Relaxed structures: Al0.1875Ga0.8125Sb/InAs0.875Sb0.125 on GaSb(110)

Each layer is strained to the substrate's lattice, and an alloy is one quasirandom cell.

A superlattice of the two layers (Al6As28Ga26In32Sb36), relaxed in r2SCAN:
128
Lattice="8.6394 0 0 0 12.218 0 0 0 34.7732" pbc="T T T"
Al 0.004 0.132 0.999
Al 0.006 6.25 1.05
Al 4.313 6.219 1.021
Sb 6.494 4.709 1.122
Sb 2.141 10.765 1.135
Ga 4.32 0.019 1.164
Sb 2.145 4.712 1.172
Sb 6.503 10.766 1.17
Sb 8.636 1.629 3.221
Sb 4.324 7.752 3.224
Sb 4.324 1.625 3.271
Ga 2.158 3.146 3.298
Ga 6.482 3.164 3.274
Sb 8.634 7.745 3.262
Ga 2.151 9.262 3.308
Ga 6.487 9.275 3.338
Ga 0 0.113 5.399
Ga 4.32 0.116 5.441
Sb 2.166 4.684 5.448
Sb 6.473 4.684 5.44
Ga 0 6.204 5.412
Ga 4.32 6.221 5.389
Sb 2.162 10.808 5.448
Sb 6.478 10.811 5.473
Sb 0.001 1.637 7.567
Sb 4.318 1.631 7.603
Ga 2.162 3.159 7.611
Ga 6.476 3.158 7.605
Sb 0 7.741 7.573
Sb 4.319 7.74 7.563
Ga 2.162 9.271 7.603
Ga 6.477 9.268 7.614
Al 0 0.108 9.749
Al 4.319 6.212 9.747
Ga 4.319 0.097 9.758
Sb 2.159 4.672 9.783
Sb 6.48 4.671 9.782
Al 0 6.213 9.751
Sb 2.165 10.783 9.782
Sb 6.473 10.785 9.782
Sb 0 1.639 11.928
Sb 4.318 1.629 11.915
Sb 0 7.749 11.923
Sb 4.318 7.743 11.926
Ga 2.162 3.161 11.961
Ga 6.476 3.16 11.966
Ga 2.162 9.274 11.966
Ga 6.476 9.27 11.955
Ga 0 0.111 14.081
Ga 4.319 0.106 14.065
Sb 2.16 4.691 14.128
Sb 6.479 4.693 14.135
Ga 0 6.223 14.077
Ga 4.319 6.223 14.086
Sb 2.158 10.8 14.135
Sb 6.48 10.803 14.109
Sb 4.322 1.631 16.21
Sb 8.634 1.627 16.24
Sb 8.635 7.747 16.229
Sb 4.322 7.75 16.238
Ga 2.159 3.142 16.29
Ga 6.477 3.158 16.312
Ga 2.157 9.27 16.314
Ga 6.48 9.281 16.278
As 2.163 4.466 18.355
As 6.474 4.463 18.397
In 0.005 5.973 18.415
In 4.313 5.991 18.439
As 2.161 10.588 18.395
As 6.478 10.588 18.353
In 4.318 12.12 18.426
In 0.001 12.116 18.469
In 6.485 8.948 20.421
In 2.156 2.987 20.547
In 2.151 9.037 20.544
As 0.019 1.447 20.611
As 4.3 1.451 20.557
In 6.483 2.947 20.582
As 0.02 7.485 20.559
As 4.298 7.489 20.601
As 2.143 4.508 22.728
As 6.498 4.503 22.736
As 2.128 10.537 22.729
Sb 6.501 10.538 22.699
In 4.223 12.099 22.653
In 4.322 6.008 22.794
In 8.638 6.044 22.763
In 0.084 12.196 22.794
In 6.567 3.032 24.928
In 2.082 3.055 24.935
In 2.162 9.059 24.936
As 0.019 1.442 24.985
Sb 4.311 1.425 24.952
As 0.017 7.505 24.973
As 4.303 7.501 24.979
In 6.477 8.989 25.008
As 2.148 4.493 27.129
As 6.493 4.492 27.128
In 0.012 6.005 27.149
In 4.309 5.986 27.141
As 2.145 10.553 27.126
As 6.5 10.556 27.127
In 0.008 12.114 27.147
In 4.319 12.037 27.224
In 6.493 8.962 29.21
As 0.015 1.437 29.306
As 4.307 1.441 29.306
In 2.157 2.971 29.275
In 6.486 2.952 29.284
As 0.019 7.495 29.307
As 4.304 7.498 29.307
In 2.148 9.035 29.281
As 2.148 4.501 31.444
As 6.495 4.499 31.437
As 2.135 10.549 31.445
In 4.224 12.121 31.435
In 0.001 6.028 31.497
In 4.322 6.003 31.501
Sb 6.493 10.549 31.476
In 0.084 12.194 31.507
In 6.566 3.044 33.629
In 2.165 9.079 33.645
Sb 4.304 1.444 33.743
As 0.026 1.461 33.701
In 2.083 3.092 33.666
As 0.025 7.506 33.716
As 4.295 7.499 33.704
In 6.475 8.982 33.768
